Relaxed surfaces of VAsO5 (P4/n)

Miller indices refer to the conventional cell with roughly a = 6.1 Å, c = 4.3 Å. A slab's termination, or an adsorbate's site, needn't be the most stable one. Unless it was free, the lattice is the bulk crystal's, which may come from another functional.

A (001) slab (10 As, 50 O and 10 V atoms), relaxed in r2SCAN+rVV10 with the first 26 atoms held:
70
Lattice="6.1315 0 0 0 6.1315 0 0 0 37.4333" pbc="T T F"
O 5.061 0.246 15.428
O 4.137 2.82 15.428
O 0.246 4.137 15.428
O 2.82 5.061 15.428
O 1.533 1.533 15.807
V 4.599 4.599 15.783
V 1.533 1.533 17.387
O 4.599 4.599 17.363
O 3.312 1.071 17.742
O 5.886 1.995 17.742
O 1.995 3.312 17.742
O 1.071 5.886 17.742
As 4.599 1.533 18.717
As 1.533 4.599 18.717
O 5.061 0.246 19.692
O 4.137 2.82 19.692
O 0.246 4.137 19.692
O 2.82 5.061 19.692
V 4.599 4.599 20.046
O 1.533 1.533 20.07
O 4.599 4.599 21.626
V 1.533 1.533 21.651
O 3.312 1.071 22.005
O 5.886 1.995 22.005
O 1.995 3.312 22.005
O 1.071 5.886 22.005
O 1.533 1.533 7.275
V 1.533 1.533 8.825
O 3.326 1.048 9.182
O 5.871 2.017 9.182
O 2.017 3.326 9.182
O 1.048 5.871 9.182
As 4.599 1.533 10.158
As 1.533 4.599 10.158
O 5.058 0.231 11.128
O 4.139 2.834 11.128
O 0.231 4.139 11.128
O 2.834 5.058 11.128
O 1.533 1.533 11.545
V 4.599 4.599 11.547
V 1.533 1.533 13.123
O 4.599 4.599 13.127
O 3.315 1.073 13.473
O 5.883 1.992 13.473
O 1.992 3.315 13.473
O 1.073 5.883 13.473
As 4.599 1.533 14.453
As 1.533 4.599 14.453
As 4.599 1.533 22.98
As 1.533 4.599 22.98
O 5.058 0.249 23.96
O 4.139 2.817 23.96
O 0.249 4.139 23.96
O 2.817 5.058 23.96
O 1.533 1.533 24.306
V 4.599 4.599 24.311
V 1.533 1.533 25.887
O 4.599 4.599 25.889
O 3.297 1.073 26.306
O 5.9 1.993 26.306
O 1.993 3.297 26.306
O 1.073 5.9 26.306
As 4.599 1.533 27.275
As 1.533 4.599 27.275
O 5.083 0.261 28.252
O 4.114 2.805 28.252
O 0.261 4.114 28.252
O 2.805 5.083 28.252
V 4.599 4.599 28.609
O 4.599 4.599 30.159
